Relaxed structures from a DFT study of a free-standing (100) film of 6 cation layers cut from monoclinic (P21/c) Hf0.5Zr0.5O2; Hf and Zr in alternate planes, 1×2 cell, bare

They can include metastable forms, forms that only their symmetry keeps from distorting, and reference structures, such as a clean host or a free molecule. Many lattices were held, and may come from another functional. Learned potentials proposed many of the starting structures, and made any amorphous part.

A film (12 Hf, 48 O and 12 Zr atoms), relaxed in r2SCAN+rVV10:
72
Lattice="5.2088 0 0 0 10.537 0 0 0 28.3" pbc="T T F"
O 0.9 1.283 7.007
O 1.632 3.91 6.995
O 0.9 6.552 7.007
O 1.632 9.178 6.995
Zr 2.227 0.245 7.979
Zr 2.227 5.514 7.979
Hf 0.349 2.879 8.075
Hf 0.349 8.147 8.075
O 3.849 1.56 8.789
O 3.977 4.166 8.785
O 3.849 6.829 8.789
O 3.977 9.435 8.785
O 1.345 1.7 9.468
O 1.277 4.316 9.464
O 1.345 6.968 9.468
O 1.277 9.585 9.464
Zr 4.95 0.328 10.23
Hf 2.862 2.965 10.229
Zr 4.95 5.597 10.23
Hf 2.862 8.234 10.229
O 3.418 4.743 11.244
O 3.418 10.011 11.244
O 4.377 2.12 11.264
O 4.377 7.388 11.264
O 0.798 0.276 12.019
O 1.783 2.903 11.996
O 0.798 5.545 12.019
O 1.783 8.172 11.996
Hf 0.234 2.066 13.029
Zr 2.374 4.701 13.026
Hf 0.234 7.334 13.029
Zr 2.374 9.97 13.026
O 3.867 0.736 13.881
O 3.96 3.348 13.877
O 3.867 6.005 13.881
O 3.96 8.617 13.877
O 1.356 0.854 14.422
O 1.263 3.466 14.419
O 1.356 6.122 14.422
O 1.263 8.734 14.419
Hf 2.839 2.137 15.27
Zr 4.979 4.769 15.274
Hf 2.839 7.405 15.27
Zr 4.979 10.038 15.274
O 4.388 1.299 16.303
O 3.403 3.925 16.281
O 4.388 6.567 16.303
O 3.403 9.194 16.281
O 1.773 2.082 17.035
O 1.773 7.351 17.035
O 0.813 4.727 17.057
O 0.813 9.996 17.057
Hf 0.259 1.237 18.07
Zr 2.346 3.874 18.069
Hf 0.259 6.505 18.07
Zr 2.346 9.142 18.069
O 3.95 2.503 18.832
O 3.882 5.155 18.836
O 3.95 7.771 18.832
O 3.882 10.423 18.836
O 1.374 0.036 19.515
O 1.245 2.642 19.51
O 1.374 5.305 19.515
O 1.245 7.91 19.51
Hf 2.954 1.323 20.225
Hf 2.954 6.592 20.225
Zr 4.832 3.957 20.32
Zr 4.832 9.226 20.32
O 4.237 0.293 21.305
O 3.505 2.919 21.292
O 4.237 5.561 21.305
O 3.505 8.188 21.292

A film (12 Hf, 48 O and 12 Zr atoms), relaxed in r2SCAN+rVV10:
72
Lattice="5.2088 0 0 0 10.537 0 0 0 28.6" pbc="T T F"
O 3.804 6.801 6.996
O 1.156 1.535 7.196
O 1.258 4.398 7.219
O 1.096 9.194 7.236
Zr 2.574 5.602 8.062
Hf 4.967 8.007 8.082
Zr 2.039 0.139 8.236
Hf 0.374 2.977 8.336
O 3.922 4.214 8.938
O 3.741 9.404 8.961
O 3.873 1.58 9.065
O 1.1 6.834 9.114
O 3.641 6.796 9.479
O 1.323 1.621 9.717
O 1.281 4.208 9.793
O 1.143 9.533 9.802
Zr 4.916 0.333 10.519
Hf 2.839 2.938 10.484
Zr 5.013 5.615 10.537
Hf 2.718 8.274 10.565
O 3.5 4.673 11.52
O 3.368 9.997 11.513
O 4.363 2.094 11.566
O 4.424 7.46 11.601
O 0.772 0.256 12.327
O 1.794 2.878 12.28
O 0.88 5.593 12.271
O 1.783 8.145 12.325
Hf 0.233 2.057 13.309
Zr 2.409 4.682 13.291
Hf 0.199 7.34 13.347
Zr 2.359 9.979 13.339
O 3.852 0.735 14.179
O 3.972 3.342 14.177
O 3.884 5.992 14.164
O 3.934 8.621 14.194
O 1.345 0.854 14.724
O 1.276 3.468 14.691
O 1.369 6.103 14.717
O 1.245 8.738 14.721
Hf 2.833 2.141 15.564
Zr 4.993 4.763 15.565
Hf 2.825 7.396 15.572
Zr 4.963 10.04 15.579
O 4.38 1.301 16.602
O 3.402 3.928 16.575
O 4.388 6.568 16.589
O 3.389 9.193 16.586
O 1.765 2.086 17.328
O 1.766 7.349 17.335
O 0.808 4.726 17.354
O 0.802 9.995 17.359
Hf 0.253 1.24 18.368
Zr 2.344 3.875 18.362
Hf 0.249 6.506 18.366
Zr 2.337 9.145 18.37
O 3.944 2.505 19.129
O 3.876 5.157 19.13
O 3.941 7.772 19.127
O 3.873 10.427 19.135
O 1.366 0.04 19.814
O 1.241 2.645 19.806
O 1.368 5.307 19.808
O 1.235 7.911 19.808
Hf 2.947 1.326 20.523
Hf 2.946 6.593 20.52
Zr 4.828 3.959 20.615
Zr 4.824 9.228 20.618
O 4.229 0.294 21.604
O 3.502 2.922 21.589
O 4.233 5.564 21.598
O 3.494 8.19 21.587

A film (12 Hf, 48 O and 12 Zr atoms), relaxed in r2SCAN+rVV10:
72
Lattice="5.2088 0 0 0 10.537 0 0 0 28.6" pbc="T T F"
O 4.034 9.439 7.008
O 1.392 4.175 7.184
O 1.31 7.061 7.173
O 1.471 1.321 7.255
Zr 2.824 0.142 8.047
Hf 0.02 8.26 8.1
Zr 2.204 5.642 8.227
Hf 0.54 2.807 8.326
O 3.899 6.865 8.915
O 4.094 1.516 8.964
O 4.024 4.145 9.059
O 1.496 9.459 9.112
O 4.172 9.408 9.494
O 1.342 4.247 9.709
O 1.488 1.641 9.803
O 1.324 6.869 9.759
Hf 2.918 2.967 10.52
Zr 4.984 5.575 10.467
Hf 2.788 8.244 10.523
Zr 5.117 0.349 10.564
O 4.444 2.097 11.524
O 3.447 4.715 11.537
O 4.275 7.309 11.531
O 3.333 10.09 11.566
O 1.668 8.232 12.217
O 1.821 2.879 12.298
O 0.8 5.529 12.28
O 0.769 0.245 12.365
Hf 0.251 2.074 13.338
Zr 2.379 4.694 13.292
Hf 0.194 7.313 13.281
Zr 2.409 9.976 13.334
O 3.936 8.603 14.143
O 3.889 0.742 14.189
O 3.976 3.347 14.166
O 3.855 5.996 14.17
O 1.374 0.859 14.721
O 1.275 3.468 14.711
O 1.341 6.124 14.679
O 1.244 8.712 14.697
Hf 2.822 7.396 15.55
Hf 2.854 2.139 15.568
Zr 4.984 4.773 15.557
Zr 4.991 10.027 15.561
O 4.401 1.297 16.598
O 3.412 3.926 16.572
O 4.386 6.569 16.585
O 3.401 9.192 16.553
O 1.783 2.081 17.329
O 0.82 4.729 17.34
O 1.774 7.348 17.319
O 0.817 9.992 17.344
Hf 0.265 1.237 18.36
Zr 2.35 3.875 18.358
Hf 0.258 6.504 18.352
Zr 2.353 9.141 18.352
O 3.957 2.504 19.122
O 3.885 5.155 19.123
O 3.952 7.771 19.114
O 3.887 10.422 19.12
O 1.381 0.034 19.8
O 1.251 2.643 19.801
O 1.375 5.306 19.8
O 1.248 7.91 19.791
Hf 2.96 1.323 20.512
Hf 2.955 6.592 20.509
Zr 4.836 3.957 20.609
Zr 4.838 9.225 20.603
O 4.246 0.292 21.589
O 3.512 2.917 21.582
O 4.237 5.561 21.592
O 3.507 8.189 21.574
